Relaxed structures from a DFT study of Zn on Ga's site at the Ga core of the 90° Shockley partial in GaAs (F-43m)

They can include metastable forms and reference structures, such as a clean host or a free molecule. Learned potentials proposed many of the starting structures, and made any amorphous part.

The defect in the dipole's cell (As288Ga287Zn, charge +2, net moment 1 μB), relaxed in r2SCAN:
576
Lattice="19.6274 -19.6999 0.0151 21.968 19.6999 -0.0305 0 0 16.0337" pbc="T T T"
As 20.449 -16.826 0.011
Ga 22.731 -15.992 0.017
As 15.678 -13.541 0.018
As 22.624 -13.539 0.007
Ga 17.994 -12.716 0.017
As 10.98 -10.273 0.025
As 17.964 -10.255 0.011
Ga 13.309 -9.437 0.004
Ga 20.281 -9.436 0.007
As 20.316 -6.977 0.004
Ga 15.693 -6.164 0.002
Ga 22.633 -6.152 -0.002
Ga 29.481 -6.214 0.01
Ga 8.614 -6.135 0.017
As 36.213 -3.757 0.005
As 8.55 -3.659 0.022
Ga 3.837 -2.874 0.016
As 3.544 -0.412 0.043
Ga 1.162 0.421 -0.001
Ga 14.402 0.669 0.02
As 35.444 2.812 0.011
As 7.656 2.923 0.007
Ga 37.749 3.697 -0.001
Ga 16.645 3.764 -0.005
As 30.602 6.091 0.024
As 16.698 6.196 0
As 23.583 6.164 -0.008
Ga 32.942 6.933 0.006
Ga 12.147 7.025 -0.014
Ga 19.007 6.999 -0.006
Ga 25.919 6.971 -0.004
As 12.14 9.444 -0.008
As 19.022 9.445 -0.002
As 25.953 9.435 -0.005
Ga 14.437 10.24 0.024
Ga 21.325 10.269 -0.009
Ga 28.281 10.25 0.008
As 21.289 12.724 -0.011
As 28.262 12.724 -0.004
Ga 16.682 13.505 -0.004
Ga 23.594 13.544 -0.013
As 23.498 16.002 -0.022
Ga 18.843 16.81 -0.014
Ga 8.105 0.491 0.08
Ga 30.596 3.603 0.069
As 14.402 12.671 0.061
Ga 31.805 -3.005 0.158
As 32.288 -0.655 0.56
As 12.237 -3.635 1.92
As 28.744 -0.478 1.94
As 34.684 -0.522 1.902
Ga 24.318 0.426 1.921
Ga 11.089 0.683 1.923
As 16.989 -16.824 2.018
Ga 19.286 -15.989 2.018
As 19.171 -13.536 2.014
As 26.045 -13.484 1.997
Ga 14.468 -12.761 2.024
Ga 21.47 -12.713 2.011
As 14.463 -10.275 2.016
As 21.434 -10.259 2.007
As 28.301 -10.215 1.998
Ga 30.617 -9.476 2.004
Ga 9.813 -9.423 2.032
Ga 16.795 -9.445 2.017
Ga 23.732 -9.429 2.005
As 30.609 -7.058 2
As 16.834 -6.972 2.019
As 23.758 -6.979 2.001
As 9.823 -6.927 2.022
Ga 19.17 -6.158 2.009
Ga 26.061 -6.167 1.995
Ga 12.173 -6.12 1.974
As 5.048 -3.67 2.029
As 19.294 -3.695 2.01
As 26.149 -3.716 1.99
Ga 14.647 -2.879 1.975
Ga 21.635 -2.86 1.994
Ga 28.455 -2.932 1.994
Ga 35.109 -2.918 2.02
As 15.069 -0.42 2.044
As 21.952 -0.411 1.974
Ga 4.698 0.44 2.049
Ga 17.443 0.433 1.998
Ga 39.305 0.422 1.972
As 4.25 2.878 2.005
As 17.697 2.88 2
As 24.631 2.871 1.977
As 10.91 3.069 1.995
Ga 34.172 3.542 2.022
Ga 20.022 3.71 1.992
Ga 27.013 3.659 1.985
Ga 6.486 3.783 1.99
Ga 13.223 3.813 2.042
As 27.087 6.129 1.993
As 34.103 6.051 2.002
As 13.262 6.234 2.005
As 20.124 6.162 1.998
Ga 29.439 6.923 2.034
Ga 15.573 6.998 2.012
Ga 22.44 6.991 1.995
Ga 8.685 7.069 1.976
As 15.579 9.431 2.02
As 22.475 9.448 1.997
As 29.46 9.413 2.012
Ga 17.872 10.256 2.003
Ga 24.793 10.269 1.997
As 17.833 12.701 2.001
As 24.771 12.733 1.994
Ga 20.121 13.531 1.993
Ga 27.089 13.562 2.001
As 20.016 15.981 1.982
Ga 22.297 16.816 1.977
As 22.009 19.275 1.961
Ga 32.89 -6.247 2.101
Ga 7.365 -2.797 2.052
As 31.716 2.744 2.112
As 32.86 -3.823 2.183
As 7.111 -0.325 2.161
Ga 31.019 0.361 2.354
As 11.783 -0.44 3.914
Ga 27.624 0.398 3.897
Ga 35.834 0.399 3.879
As 20.442 -16.825 4.022
Ga 22.723 -15.986 4.024
As 15.685 -13.544 4.022
As 22.616 -13.538 4.017
Ga 18 -12.719 4.017
Ga 24.897 -12.702 4.015
As 10.98 -10.284 4.029
As 17.97 -10.259 4.016
As 24.86 -10.262 4.009
Ga 13.303 -9.42 4.018
Ga 20.285 -9.439 4.011
Ga 27.148 -9.447 4.005
As 20.319 -6.981 4.009
As 27.153 -7.022 4.002
As 13.324 -6.929 4.008
Ga 29.465 -6.315 4.001
Ga 22.632 -6.152 4.004
Ga 15.673 -6.126 4.02
Ga 8.663 -6.047 4.032
As 29.463 -3.906 3.981
As 22.746 -3.697 3.998
As 36.246 -3.748 4.017
As 15.764 -3.647 4.029
As 8.675 -3.529 4.037
Ga 3.791 -2.88 4.015
Ga 11.139 -2.856 3.968
Ga 18.148 -2.858 4.008
Ga 25.062 -2.874 3.99
As 3.474 -0.421 3.986
As 18.46 -0.407 4.044
As 25.32 -0.423 3.969
As 38.198 -0.427 3.968
Ga 1.147 0.423 3.985
Ga 20.834 0.428 3.993
As 28.147 2.818 4.012
As 35.446 2.842 4.014
As 14.3 2.904 4.009
As 21.141 2.874 3.993
As 7.562 3.015 4.016
Ga 16.608 3.716 4.014
Ga 23.484 3.703 3.983
Ga 37.762 3.697 3.99
Ga 9.803 3.904 4.041
As 16.683 6.16 4.013
As 23.591 6.163 3.993
As 9.833 6.308 3.977
Ga 32.943 6.92 4.009
Ga 12.139 7.046 4.013
Ga 18.989 6.98 4.003
Ga 25.927 6.978 3.993
As 19.013 9.427 4.002
As 25.967 9.448 3.997
As 12.135 9.465 4.006
Ga 14.443 10.227 4.03
Ga 21.314 10.257 4.001
Ga 28.299 10.278 4.007
As 21.277 12.71 3.998
As 28.301 12.765 4
Ga 16.694 13.51 4.012
Ga 23.578 13.53 3.994
As 23.467 15.985 3.986
Ga 18.872 16.821 3.99
Ga 14.061 0.468 4.094
Ga 30.583 3.582 4.108
As 30.598 6.075 4.063
As 14.425 12.651 4.059
Ga 31.681 -3.031 4.193
Ga 8.092 0.634 4.287
As 31.174 -0.63 4.704
Ga 10.276 0.634 5.466
As 28.869 -0.616 5.736
As 34.841 -0.463 5.92
As 16.974 -16.827 6.031
Ga 19.274 -15.993 6.027
As 19.163 -13.539 6.026
As 26.036 -13.484 6.033
Ga 14.511 -12.717 6.027
Ga 21.463 -12.715 6.022
As 21.429 -10.261 6.019
As 14.485 -10.247 6.019
As 28.301 -10.217 6.011
Ga 30.611 -9.458 6.026
Ga 9.815 -9.426 6.031
Ga 16.811 -9.43 6.018
Ga 23.727 -9.433 6.013
As 16.846 -6.965 6.012
As 23.752 -6.986 6.01
As 30.608 -7.034 6.026
As 9.824 -6.93 6.03
Ga 19.178 -6.153 6.011
Ga 26.056 -6.186 6.008
Ga 12.167 -6.093 6.03
As 4.995 -3.715 6.013
As 19.297 -3.693 6.004
As 26.128 -3.744 6
As 12.221 -3.598 6.046
Ga 28.433 -3.014 5.966
Ga 21.635 -2.861 6.001
Ga 35.099 -2.925 6.008
Ga 7.29 -2.83 6.016
As 6.741 -0.41 6.04
As 21.934 -0.412 6
Ga 4.463 0.424 6.033
Ga 24.266 0.44 5.982
Ga 39.318 0.422 5.963
As 4.22 2.882 6.02
As 17.699 2.87 6.015
As 24.608 2.881 5.997
As 10.937 2.958 5.951
Ga 20.02 3.699 6.001
Ga 26.975 3.69 5.986
Ga 34.255 3.678 6.034
Ga 6.466 3.781 6.03
Ga 13.224 3.76 6.014
As 34.158 6.141 6.015
As 13.258 6.195 5.999
As 20.122 6.155 6.005
As 27.073 6.151 6.005
Ga 29.423 6.949 6.037
Ga 15.561 6.988 6.019
Ga 22.438 6.978 5.999
Ga 8.686 7.059 5.993
As 15.576 9.422 6.03
As 22.468 9.434 6.003
As 29.454 9.429 6.017
Ga 17.874 10.239 6.008
Ga 24.785 10.248 6.001
As 17.842 12.68 6.004
As 24.75 12.707 5.998
Ga 20.124 13.53 6.004
Ga 27.063 13.527 5.997
As 20.02 15.982 5.997
Ga 22.299 16.819 5.994
As 22.028 19.281 5.974
Ga 32.906 -6.264 6.076
As 32.878 -3.835 6.136
Ga 14.628 -2.798 6.059
Ga 17.322 0.43 6.071
As 31.923 2.811 6.129
As 14.932 -0.343 6.204
Ga 32.592 0.427 6.397
As 10.146 -0.403 7.709
Ga 10.804 -2.801 7.944
As 25.483 -0.416 7.914
Ga 27.886 0.415 7.86
Ga 35.947 0.379 7.903
Ga 9.855 3.824 7.948
As 20.431 -16.825 8.038
Ga 22.708 -15.981 8.029
As 15.682 -13.54 8.036
As 22.618 -13.529 8.029
Ga 17.998 -12.715 8.032
Ga 24.893 -12.664 8.022
As 10.98 -10.271 8.039
As 17.967 -10.254 8.026
As 24.875 -10.225 8.021
Ga 13.31 -9.435 8.026
Ga 20.283 -9.434 8.023
Ga 27.174 -9.41 8.015
As 13.349 -6.956 8.011
As 20.318 -6.974 8.018
As 27.198 -6.97 8.015
Ga 8.589 -6.154 8.03
Ga 15.694 -6.15 8.02
Ga 29.507 -6.185 8.024
Ga 22.635 -6.148 8.014
As 36.236 -3.783 8.004
As 8.5 -3.691 8.02
As 15.814 -3.688 8.016
As 22.754 -3.688 8.005
As 29.566 -3.733 8.01
Ga 3.803 -2.892 8.029
Ga 18.174 -2.87 8.015
Ga 25.076 -2.856 7.995
As 18.498 -0.422 8.024
As 38.258 -0.434 7.985
Ga 1.108 0.418 8.044
Ga 7.868 0.429 8.008
Ga 20.829 0.428 8
As 35.455 2.818 8.028
As 7.627 2.897 7.994
As 21.133 2.873 8.01
As 28.184 2.852 7.965
As 14.363 3.003 8.018
Ga 23.472 3.708 8.002
Ga 37.764 3.702 8.016
Ga 16.645 3.768 8.014
As 30.602 6.091 8.036
As 9.834 6.245 7.974
As 16.71 6.199 8.019
As 23.579 6.161 8.008
Ga 32.941 6.938 8.016
Ga 12.135 7.017 7.996
Ga 19.008 7.003 8.011
Ga 25.913 6.965 8.011
As 12.134 9.438 8
As 19.022 9.446 8.016
As 25.944 9.426 8.011
Ga 14.434 10.229 8.035
Ga 28.271 10.237 8.021
Ga 21.323 10.264 8.009
As 21.281 12.715 8.01
As 28.242 12.704 8.008
Ga 16.695 13.48 8.004
Ga 23.582 13.529 8.005
As 23.472 15.984 8.002
Ga 18.861 16.802 8.003
As 3.434 -0.437 8.059
Ga 30.597 3.604 8.077
As 14.408 12.661 8.07
Ga 31.884 -3.008 8.199
Ga 13.858 0.626 8.274
As 32.447 -0.621 8.695
Ga 11.607 0.66 9.316
As 34.722 -0.611 9.776
As 12.219 -3.568 9.902
As 28.768 -0.471 9.928
Ga 24.328 0.429 9.932
As 10.989 2.978 9.907
As 16.988 -16.823 10.044
Ga 19.285 -15.986 10.044
As 19.168 -13.534 10.036
As 26.044 -13.496 10.012
Ga 14.468 -12.76 10.04
Ga 21.467 -12.709 10.032
As 14.464 -10.274 10.034
As 21.434 -10.255 10.026
As 28.302 -10.24 10.011
Ga 30.612 -9.485 10.013
Ga 9.816 -9.419 10.044
Ga 16.796 -9.447 10.032
Ga 23.733 -9.424 10.025
As 30.604 -7.066 10.015
As 16.838 -6.977 10.03
As 23.762 -6.974 10.018
As 9.828 -6.924 10.027
Ga 19.172 -6.161 10.024
Ga 26.066 -6.159 10.013
Ga 12.168 -6.065 9.977
As 5.006 -3.711 10.042
As 19.298 -3.699 10.022
As 26.157 -3.707 10.001
Ga 35.111 -3.028 10.024
Ga 21.637 -2.859 10.007
Ga 28.466 -2.926 10.008
Ga 14.654 -2.823 9.996
As 21.971 -0.412 9.981
Ga 4.541 0.43 10.046
Ga 17.448 0.428 10.047
Ga 39.287 0.424 10.017
As 4.236 2.881 10.018
As 17.705 2.877 10.019
As 24.633 2.874 9.994
Ga 34.158 3.556 10.026
Ga 20.018 3.707 10.016
Ga 27.014 3.661 10.001
Ga 6.482 3.769 9.957
Ga 13.228 3.868 9.978
As 27.087 6.13 10.009
As 34.101 6.06 10.014
As 20.124 6.159 10.015
As 13.275 6.274 10.015
Ga 29.438 6.928 10.047
Ga 8.696 7.036 9.975
Ga 15.583 7.014 10.021
Ga 22.437 6.985 10.014
As 15.586 9.441 10.035
As 22.469 9.44 10.016
As 29.461 9.416 10.025
Ga 17.878 10.26 10.022
Ga 24.785 10.254 10.015
As 17.834 12.703 10.025
As 24.753 12.713 10.013
Ga 20.122 13.53 10.016
Ga 27.068 13.527 10.016
As 20.012 15.981 10.011
Ga 22.292 16.815 10.007
As 21.99 19.274 10.023
Ga 32.893 -6.291 10.117
Ga 7.329 -2.9 10.067
As 6.906 -0.439 10.056
As 15.138 -0.401 10.075
As 31.706 2.764 10.132
As 32.857 -3.868 10.226
Ga 31.026 0.383 10.406
As 11.475 -0.305 11.693
Ga 11.146 -2.741 11.948
Ga 27.644 0.395 11.905
Ga 35.687 0.401 11.943
Ga 9.929 3.812 11.94
As 20.45 -16.825 12.047
Ga 22.73 -15.985 12.043
As 15.674 -13.551 12.04
As 22.617 -13.539 12.037
Ga 17.992 -12.724 12.037
Ga 24.9 -12.71 12.028
As 10.979 -10.279 12.044
As 17.966 -10.264 12.033
As 24.862 -10.268 12.026
Ga 27.153 -9.46 12.017
Ga 13.299 -9.407 12.028
Ga 20.281 -9.442 12.03
As 20.319 -6.984 12.025
As 27.151 -7.033 12.017
As 13.319 -6.912 12.007
Ga 29.462 -6.324 12.019
Ga 22.631 -6.152 12.02
Ga 8.666 -6.064 12.035
Ga 15.677 -6.137 12.03
As 29.452 -3.914 11.997
As 15.775 -3.669 12.026
As 22.748 -3.697 12.01
As 8.7 -3.553 12.027
Ga 3.799 -2.894 12.043
Ga 18.159 -2.868 12.024
Ga 25.064 -2.87 12.002
As 18.544 -0.424 12.038
As 25.335 -0.419 11.977
As 38.083 -0.431 11.955
Ga 1.145 0.422 12.044
Ga 13.884 0.441 11.986
Ga 20.889 0.427 12.013
Ga 7.628 0.655 12.046
As 28.147 2.821 12.028
As 35.417 2.848 12.02
As 14.263 2.896 11.974
As 21.149 2.876 12.013
As 7.622 3.04 12.002
Ga 16.576 3.704 12.008
Ga 23.489 3.705 12.005
Ga 37.752 3.689 12.007
As 9.842 6.24 11.969
As 16.679 6.155 12.023
As 23.594 6.163 12.012
Ga 32.941 6.925 12.027
Ga 12.132 7.048 12.011
Ga 18.985 6.977 12.017
Ga 25.929 6.976 12.012
As 19.012 9.427 12.023
As 25.968 9.445 12.015
As 12.126 9.465 12.02
Ga 14.441 10.214 12.046
Ga 21.314 10.256 12.02
Ga 28.299 10.273 12.024
As 21.276 12.71 12.02
As 28.301 12.758 12.013
Ga 16.688 13.501 12.036
Ga 23.579 13.528 12.016
As 23.469 15.984 12.012
Ga 18.85 16.819 12.009
As 36.229 -3.753 12.06
As 3.488 -0.43 12.063
Ga 30.572 3.605 12.129
As 30.594 6.09 12.078
As 14.421 12.635 12.085
Ga 31.667 -3.042 12.223
As 31.14 -0.638 12.697
As 28.851 -0.631 13.759
Zn 10.966 0.722 13.784
Ga 13.226 3.829 13.948
As 16.965 -16.827 14.046
Ga 19.272 -15.998 14.046
As 19.158 -13.543 14.044
As 26.054 -13.494 14.042
Ga 14.504 -12.716 14.044
Ga 21.459 -12.72 14.042
As 21.425 -10.266 14.036
As 14.48 -10.245 14.029
As 28.306 -10.242 14.019
Ga 30.61 -9.466 14.044
Ga 16.809 -9.435 14.036
Ga 23.723 -9.439 14.027
As 16.846 -6.972 14.026
As 23.745 -6.992 14.025
As 30.598 -7.046 14.047
As 9.828 -6.925 14.044
Ga 19.179 -6.159 14.029
Ga 26.049 -6.195 14.021
Ga 12.167 -6.077 14.028
As 26.111 -3.752 14.013
As 5.036 -3.697 14.035
As 19.306 -3.701 14.02
As 12.211 -3.575 14.029
Ga 28.414 -3.032 13.984
Ga 7.366 -2.883 14.011
Ga 21.645 -2.863 14.018
Ga 35.06 -2.918 14.047
As 34.751 -0.463 13.992
As 15 -0.406 14.006
As 21.966 -0.416 14.024
Ga 17.407 0.434 14.016
Ga 24.294 0.437 14.004
Ga 39.242 0.416 13.977
As 4.26 2.881 14.03
As 17.687 2.879 14.017
As 24.616 2.88 14.016
As 10.952 3.068 13.993
Ga 20.02 3.705 14.014
Ga 26.981 3.689 14.008
As 34.153 6.139 14.031
As 13.275 6.244 14.01
As 20.123 6.159 14.02
As 27.077 6.151 14.024
Ga 8.709 7.03 13.987
Ga 15.579 7.01 14.024
Ga 22.442 6.983 14.016
As 22.474 9.44 14.021
As 29.457 9.434 14.037
Ga 17.878 10.253 14.026
Ga 24.793 10.256 14.019
As 17.839 12.694 14.033
As 24.765 12.719 14.016
Ga 20.121 13.54 14.021
Ga 27.084 13.537 14.015
As 20.013 15.994 14.016
Ga 22.296 16.824 14.014
As 21.985 19.282 13.997
Ga 9.818 -9.423 14.05
Ga 32.895 -6.275 14.095
Ga 14.629 -2.867 14.055
As 7.006 -0.41 14.106
Ga 4.602 0.434 14.056
As 31.899 2.827 14.138
Ga 34.234 3.674 14.061
Ga 6.505 3.773 14.056
Ga 29.424 6.955 14.06
As 15.584 9.438 14.052
As 32.851 -3.854 14.162
Ga 32.47 0.431 14.42
As 10.529 -0.377 15.899
As 25.489 -0.422 15.943
Ga 27.893 0.408 15.892
Ga 24.897 -12.675 16.036
As 24.87 -10.238 16.031
Ga 27.167 -9.43 16.022
As 13.345 -6.957 16.015
As 27.179 -6.994 16.027
As 29.517 -3.778 16.025
As 15.821 -3.697 16.027
As 22.752 -3.692 16.026
Ga 18.184 -2.876 16.028
Ga 25.075 -2.861 16.016
Ga 10.887 -2.839 16.013
As 18.5 -0.425 16.019
As 38.208 -0.433 16.005
Ga 20.841 0.428 16.011
Ga 35.877 0.355 16.009
As 28.186 2.847 15.987
As 21.134 2.874 16.021
As 14.292 3.049 16.016
Ga 23.476 3.71 16.018
Ga 9.858 3.884 15.985
As 9.839 6.288 16.013
